Relaxed structures: R-3m Y2C(0001) on R3m InGaZnO4(11-20)

13 cells of Y2C(0001) on 3 of InGaZnO4(11-20), with [5-1-40] along [2-201]; the film is strained by +4.0% and −3.4% in the plane and +0.0% along its normal. The learned potential PET-MAD placed the film on the substrate, for up to three pairs of terminations. DFT then relaxed up to 6 Å on each side of the interface, with the rest of the substrate held and the rest of the film rigid, and the same atoms of each slab alone.

The interface (26 C, 33 Ga, 33 In, 132 O, 52 Y and 33 Zn atoms), relaxed in r2SCAN+rVV10:
309
Lattice="-3.822 8.5737 0 -13.3769 -8.5737 0 0 0 40.96" pbc="T T F"
O -15.221 -4.394 6.5
O -9.488 -4.394 6.5
O -15.274 -0.741 6.53
O -9.541 -0.741 6.53
O -3.808 -0.741 6.53
O -7.577 4.18 6.5
O -13.064 -6.434 6.611
O -11.594 -2.841 6.643
O -5.861 -2.841 6.643
O -11.153 2.14 6.611
O -5.42 2.14 6.611
O -3.95 5.733 6.643
In -11.442 -5.138 6.758
Ga -15.481 -2.555 6.772
Ga -9.748 -2.555 6.772
Ga -4.015 -2.555 6.772
In -9.531 3.436 6.758
In -3.798 3.436 6.758
Zn -13.01 -8.293 6.869
Zn -11.1 0.28 6.869
Zn -5.367 0.28 6.869
O -12.35 -0.506 8.139
O -6.617 -0.506 8.139
O -0.884 -0.506 8.139
O -10.463 -6.574 8.171
In -14.308 -5.524 8.172
Zn -14.282 -0.008 8.153
Zn -8.549 -0.008 8.153
Zn -2.816 -0.008 8.153
O -8.553 2 8.171
O -2.82 2 8.171
In -12.398 3.05 8.172
In -6.665 3.05 8.172
O -14.339 -2.477 8.316
Ga -12.453 -2.486 8.252
O -8.607 -2.477 8.316
Ga -6.72 -2.486 8.252
O -6.696 6.097 8.316
Ga -4.809 6.088 8.252
O -12.497 -4.435 8.485
O -10.586 4.138 8.485
O -4.853 4.138 8.485
O -13.399 -6.634 9.901
In -11.465 -5.611 9.928
O -9.589 -4.479 9.895
Ga -15.294 -2.521 9.932
Ga -9.561 -2.521 9.932
O -11.461 -2.397 9.91
O -5.728 -2.397 9.91
O -15.241 -0.502 9.865
O -9.508 -0.502 9.865
O -3.775 -0.502 9.865
Zn -17.178 -0.022 9.921
Zn -11.445 -0.022 9.921
Zn -5.712 -0.022 9.921
O -11.488 1.939 9.901
O -5.755 1.939 9.901
In -9.554 2.963 9.928
In -3.821 2.963 9.928
O -7.678 4.095 9.895
O -1.945 4.095 9.895
Ga -7.65 6.053 9.932
O -3.817 6.177 9.91
O -10.51 -6.6 11.557
In -14.332 -5.541 11.557
O -12.421 -4.467 11.557
O -14.332 -2.5 11.557
Ga -12.421 -2.518 11.557
O -8.599 -2.5 11.557
Ga -6.688 -2.518 11.557
O -12.421 -0.55 11.557
O -0.956 -0.55 11.557
O -6.688 -0.55 11.557
Zn -14.332 0.006 11.557
Zn -8.599 0.006 11.557
Zn -2.866 0.006 11.557
O -8.599 1.974 11.557
O -2.866 1.974 11.557
In -12.421 3.033 11.557
In -6.688 3.033 11.557
O -10.51 4.107 11.557
O -4.777 4.107 11.557
O -6.688 6.074 11.557
Ga -4.777 6.055 11.557
Zn -13.377 -8.567 13.212
O -13.377 -6.6 13.212
In -11.466 -5.541 13.212
O -9.555 -4.467 13.212
Ga -15.288 -2.518 13.212
O -11.466 -2.5 13.212
Ga -9.555 -2.518 13.212
O -5.733 -2.5 13.212
O -15.288 -0.55 13.212
O -9.555 -0.55 13.212
O -3.822 -0.55 13.212
Zn -11.466 0.006 13.212
Zn -5.733 0.006 13.212
O -11.466 1.974 13.212
O -5.733 1.974 13.212
In -9.555 3.033 13.212
In -3.822 3.033 13.212
O -7.644 4.107 13.212
O -1.911 4.107 13.212
Ga -7.644 6.055 13.212
O -3.822 6.074 13.212
O -10.51 -6.6 14.867
In -14.332 -5.541 14.867
O -12.421 -4.467 14.867
O -14.332 -2.5 14.867
Ga -12.421 -2.518 14.867
O -8.599 -2.5 14.867
Ga -6.688 -2.518 14.867
O -12.421 -0.55 14.867
O -0.956 -0.55 14.867
O -6.688 -0.55 14.867
Zn -14.332 0.006 14.867
Zn -8.599 0.006 14.867
Zn -2.866 0.006 14.867
O -8.599 1.974 14.867
O -2.866 1.974 14.867
In -12.421 3.033 14.867
In -6.688 3.033 14.867
O -10.51 4.107 14.867
O -4.777 4.107 14.867
O -6.688 6.074 14.867
Ga -4.777 6.055 14.867
Zn -13.377 -8.567 16.522
O -13.377 -6.6 16.522
In -11.466 -5.541 16.522
O -9.555 -4.467 16.522
Ga -15.288 -2.518 16.522
O -11.466 -2.5 16.522
Ga -9.555 -2.518 16.522
O -5.733 -2.5 16.522
O -15.288 -0.55 16.522
O -9.555 -0.55 16.522
O -3.822 -0.55 16.522
Zn -11.466 0.006 16.522
Zn -5.733 0.006 16.522
O -11.466 1.974 16.522
O -5.733 1.974 16.522
In -9.555 3.033 16.522
In -3.822 3.033 16.522
O -7.644 4.107 16.522
O -1.911 4.107 16.522
Ga -7.644 6.055 16.522
O -3.822 6.074 16.522
O -10.51 -6.6 18.177
In -14.332 -5.541 18.177
O -12.421 -4.467 18.177
O -14.332 -2.5 18.177
Ga -12.421 -2.518 18.177
O -8.599 -2.5 18.177
Ga -6.688 -2.518 18.177
O -12.421 -0.55 18.177
O -0.956 -0.55 18.177
O -6.688 -0.55 18.177
Zn -14.332 0.006 18.177
Zn -8.599 0.006 18.177
Zn -2.866 0.006 18.177
O -8.599 1.974 18.177
O -2.866 1.974 18.177
In -12.421 3.033 18.177
In -6.688 3.033 18.177
O -10.51 4.107 18.177
O -4.777 4.107 18.177
O -6.688 6.074 18.177
Ga -4.777 6.055 18.177
O -13.391 -6.612 19.841
In -11.488 -5.525 19.768
O -9.58 -4.466 19.841
Ga -15.29 -2.53 19.84
Ga -9.55 -2.502 19.846
O -5.703 -2.46 19.825
O -15.273 -0.55 19.825
O -9.508 -0.558 19.85
Zn -17.174 -0.015 19.802
Zn -11.405 -0.038 19.824
Zn -5.727 -0.035 19.819
O -11.483 1.931 19.791
In -9.555 3.024 19.784
In -3.838 3.025 19.82
O -7.622 4.115 19.832
O -1.919 4.103 19.847
O -11.467 -2.515 19.86
O -3.785 -0.569 19.874
O -5.747 1.945 19.876
Ga -7.59 6.038 19.868
O -3.821 6.103 19.864
Zn -14.091 -0.064 21.239
O -10.478 -6.686 21.378
Zn -2.642 -0.089 21.369
O -8.739 1.951 21.437
In -12.445 3.008 21.367
O -10.573 4.096 21.383
In -14.384 -5.52 21.455
O -12.451 -4.535 21.465
Ga -6.652 -2.577 21.482
O -8.585 -2.516 21.5
O -14.306 -2.43 21.498
Zn -8.614 0.029 21.547
O -2.816 1.857 21.476
In -6.739 2.925 21.501
O -4.618 4.091 21.519
Ga -12.302 -2.581 21.626
O -12.297 -0.606 21.556
O -6.644 -0.555 21.572
O -6.6 6.194 21.62
O -4.581 8.037 21.564
Ga -4.617 6.031 21.675
Ga -7.584 4.964 22.848
In -11.843 -6.086 22.862
O -5.367 -2.531 22.942
Zn -5.253 -0.514 22.864
Zn -13.453 -8.187 23.145
O -9.731 -0.358 23.123
O -11.784 2.165 23.116
In -3.772 2.923 23.136
In -9.772 2.991 23.092
O -11.222 -2.809 23.16
O -15.077 -4.729 23.318
Ga -15.057 -2.698 23.271
Ga -9.358 -2.24 23.251
Zn -11.73 0.088 23.34
O -3.621 6.038 23.301
O -1.449 -0.187 24.425
O -10.607 -5.543 24.468
O -4.451 -0.2 24.51
O -15.626 -0.075 24.497
O -6.862 4.795 24.583
O -7.863 1.31 24.71
Y -12.435 2.458 25.307
Y -10.97 -3.486 25.381
Y -9.51 0.008 25.388
Y -13.733 -0.833 25.453
Y -3.785 7.202 25.517
Y -7.191 -2.81 25.589
Y -14.644 -4.212 25.651
Y -3.593 -1.967 25.715
Y -6.124 0.647 25.727
Y -2.642 1.1 25.66
Y -8.334 3.207 25.693
Y -12.044 -6.827 25.763
Y -5.068 3.987 25.771
C -8.778 -4.135 26.838
C -12.627 -4.729 26.886
C -11.273 -1.578 26.933
C -14.991 -2.166 27.038
C -7.58 -0.858 26.953
C -13.856 1.154 26.999
C -10.055 1.818 27.021
C -2.892 3.215 26.986
C -9.016 5.234 27.008
C -5.323 5.869 27.121
C -6.43 2.611 27.197
C -13.61 -8.039 27.261
C -3.894 -0.091 27.37
Y -9.301 -2.124 28.14
Y -11.754 0.48 28.083
Y -10.409 -5.381 28.225
Y -12.925 -2.755 28.197
Y -10.636 3.796 28.189
Y -14.163 -6.038 28.319
Y -3.262 5.207 28.313
Y -5.648 -1.418 28.377
Y -15.43 -0.172 28.373
Y -8.161 1.188 28.363
Y -6.977 4.603 28.45
Y -1.882 -0.737 28.452
Y -4.439 1.939 28.456
Y -12.475 -4.771 31.737
Y -8.8 -4.112 31.737
Y -14.974 -2.133 31.737
Y -11.299 -1.474 31.737
Y -7.624 -0.814 31.737
Y -3.949 -0.155 31.737
Y -0.274 0.505 31.737
Y -13.798 1.164 31.737
Y -10.123 1.824 31.737
Y -6.448 2.483 31.737
Y -2.773 3.143 31.737
Y -8.947 5.121 31.737
Y -5.272 5.781 31.737
C -14.089 -6.086 33.121
C -10.414 -5.427 33.121
C -12.913 -2.789 33.121
C -9.239 -2.129 33.121
C -5.564 -1.47 33.121
C -1.888 -0.81 33.121
C -15.412 -0.151 33.121
C -11.737 0.509 33.121
C -8.062 1.168 33.121
C -4.387 1.828 33.121
C -10.561 3.806 33.121
C -6.886 4.466 33.121
C -3.211 5.125 33.121
Y -12.026 -6.739 34.411
Y -14.525 -4.101 34.411
Y -10.85 -3.442 34.411
Y -7.175 -2.782 34.411
Y -3.5 -2.123 34.411
Y -13.349 -0.804 34.411
Y -9.674 -0.144 34.411
Y -5.999 0.516 34.411
Y -2.324 1.175 34.411
Y -12.173 2.494 34.411
Y -8.498 3.154 34.411
Y -4.823 3.813 34.411
Y -3.647 7.111 34.411

The strained slab of R-3m Y2C(0001) alone (26 C and 52 Y atoms), relaxed in r2SCAN+rVV10:
78
Lattice="-3.822 8.5737 0 -13.3769 -8.5737 0 0 0 22.4" pbc="T T F"
Y -12.091 -6.746 6.904
Y -14.59 -4.108 6.904
Y -10.915 -3.448 6.904
Y -7.24 -2.789 6.904
Y -3.565 -2.129 6.904
Y -13.414 -0.81 6.904
Y -9.739 -0.151 6.904
Y -6.064 0.509 6.904
Y -2.389 1.168 6.904
Y -12.238 2.487 6.904
Y -8.563 3.147 6.904
Y -4.888 3.806 6.904
Y -3.712 7.104 6.904
C -12.545 -4.755 8.108
C -8.87 -4.095 8.108
C -15.044 -2.117 8.108
C -11.369 -1.457 8.108
C -7.694 -0.798 8.108
C -4.019 -0.138 8.108
C -0.344 0.521 8.108
C -13.868 1.181 8.109
C -10.193 1.84 8.108
C -6.518 2.5 8.108
C -2.843 3.159 8.108
C -9.017 5.138 8.108
C -5.342 5.798 8.108
Y -14.143 -6.078 9.565
Y -10.468 -5.418 9.565
Y -12.967 -2.781 9.565
Y -9.292 -2.121 9.565
Y -5.617 -1.461 9.565
Y -1.942 -0.802 9.565
Y -15.466 -0.142 9.565
Y -11.791 0.517 9.566
Y -8.116 1.177 9.565
Y -4.441 1.836 9.565
Y -10.615 3.815 9.565
Y -6.94 4.474 9.565
Y -3.265 5.134 9.565
Y -12.469 -4.822 12.883
Y -8.793 -4.163 12.883
Y -14.967 -2.184 12.883
Y -11.293 -1.525 12.883
Y -7.617 -0.865 12.883
Y -3.942 -0.206 12.883
Y -0.268 0.454 12.883
Y -13.791 1.113 12.883
Y -10.116 1.773 12.883
Y -6.441 2.432 12.883
Y -2.767 3.092 12.883
Y -8.941 5.071 12.883
Y -5.265 5.73 12.883
C -14.083 -6.137 14.268
C -10.408 -5.478 14.268
C -12.907 -2.84 14.268
C -9.232 -2.18 14.268
C -5.557 -1.521 14.268
C -1.882 -0.861 14.268
C -15.406 -0.201 14.268
C -11.731 0.458 14.268
C -8.056 1.117 14.268
C -4.381 1.777 14.268
C -10.555 3.756 14.268
C -6.88 4.415 14.268
C -3.205 5.075 14.268
Y -12.019 -6.79 15.558
Y -14.518 -4.152 15.558
Y -10.843 -3.492 15.558
Y -7.168 -2.833 15.558
Y -3.493 -2.173 15.558
Y -13.342 -0.854 15.558
Y -9.667 -0.195 15.558
Y -5.992 0.465 15.558
Y -2.317 1.124 15.558
Y -12.166 2.443 15.558
Y -8.491 3.103 15.558
Y -4.816 3.762 15.558
Y -3.64 7.06 15.558
